Relaxed point defects in NaIrO2 (R-3m)

Each is one defect in a periodic cell, named by the atoms that it adds and removes. Nearby atoms may have rearranged, and its site needn't be the most stable one. Unless it was free, the lattice is the bulk crystal's, which may come from another functional.

One O vacancy (Ir25Na25O49), relaxed in r2SCAN:
99
Lattice="-8.0381 -4.6408 4.9506 0 9.2816 4.9506 -8.0381 4.6408 -4.9506" pbc="T T T"
Ir -9.541 3.773 -2.477
Ir -6.535 3.773 -2.477
Ir -8.038 6.377 -2.477
O -12.849 1.863 -1.519
O -9.616 1.878 -1.536
O -6.46 1.878 -1.536
O -3.227 1.863 -1.519
O -11.219 4.655 -1.536
O -4.857 4.655 -1.536
O -9.641 7.389 -1.536
O -6.435 7.389 -1.536
O -8.038 10.196 -1.519
Na -9.645 0.005 -0.004
Na -6.431 0.005 -0.004
Na -11.23 2.798 -0.017
Na -8.038 2.764 0.002
Na -4.846 2.798 -0.017
Na -9.663 5.579 0.002
Na -6.413 5.579 0.002
Na -3.22 5.567 -0.004
Na -8.038 8.327 -0.017
Na -4.827 8.35 -0.004
O -14.48 0.921 1.499
O -11.251 0.927 1.514
O -8.038 0.928 1.527
O -4.825 0.927 1.514
O -1.596 0.921 1.499
O -12.861 3.715 1.514
O -9.645 3.713 1.526
O -6.431 3.713 1.526
O -3.215 3.715 1.514
O -11.253 6.497 1.527
O -8.038 6.497 1.526
O -4.823 6.497 1.527
O -9.648 9.28 1.514
O -6.428 9.28 1.514
O -8.038 12.079 1.499
Ir -11.275 -0.922 2.479
Ir -8.038 -0.927 2.476
Ir -4.801 -0.922 2.479
Ir -12.866 1.853 2.454
Ir -9.648 1.855 2.473
Ir -6.428 1.855 2.473
Ir -3.21 1.853 2.454
Ir -14.474 4.619 2.479
Ir -11.256 4.639 2.473
Ir -8.038 4.641 2.476
Ir -4.82 4.639 2.473
Ir -1.602 4.619 2.479
Ir -12.86 7.425 2.476
Ir -9.646 7.428 2.473
Ir -6.43 7.428 2.473
Ir -3.216 7.425 2.476
Ir -11.237 10.226 2.479
Ir -8.038 10.216 2.454
Ir -4.839 10.226 2.479
O -8.038 -2.782 3.426
O -9.652 -0.001 3.421
O -6.424 -0.001 3.421
O -11.265 2.778 3.416
O -8.038 2.783 3.427
O -4.811 2.778 3.416
O -12.865 5.564 3.421
O -9.647 5.57 3.427
O -6.429 5.57 3.427
O -3.211 5.564 3.421
O -14.466 8.352 3.426
O -11.251 8.36 3.421
O -8.038 8.367 3.416
O -4.825 8.36 3.421
O -1.61 8.352 3.426
Na -9.648 -1.846 4.946
Na -6.429 -1.846 4.946
Na -4.818 0.926 4.946
Na -3.211 3.71 4.946
Na -14.461 6.491 4.946
Na -1.615 6.491 4.946
Na -12.851 9.278 4.946
Na -3.225 9.278 4.946
Na -8.038 0.926 4.952
Na -9.649 3.711 4.954
Na -6.427 3.711 4.954
Na -11.255 6.498 4.952
Na -8.038 6.501 4.954
Na -4.821 6.498 4.952
O -8.038 -0.951 6.496
O -9.646 1.844 6.484
O -6.43 1.844 6.484
O -11.264 4.647 6.484
O -8.038 4.641 6.485
O -4.812 4.647 6.484
O -12.88 7.436 6.496
O -9.656 7.431 6.484
O -6.42 7.431 6.484
O -3.196 7.436 6.496
Ir -8.038 2.777 7.431
Ir -9.652 5.573 7.431
Ir -6.424 5.573 7.431
Na -8.038 4.641 9.861
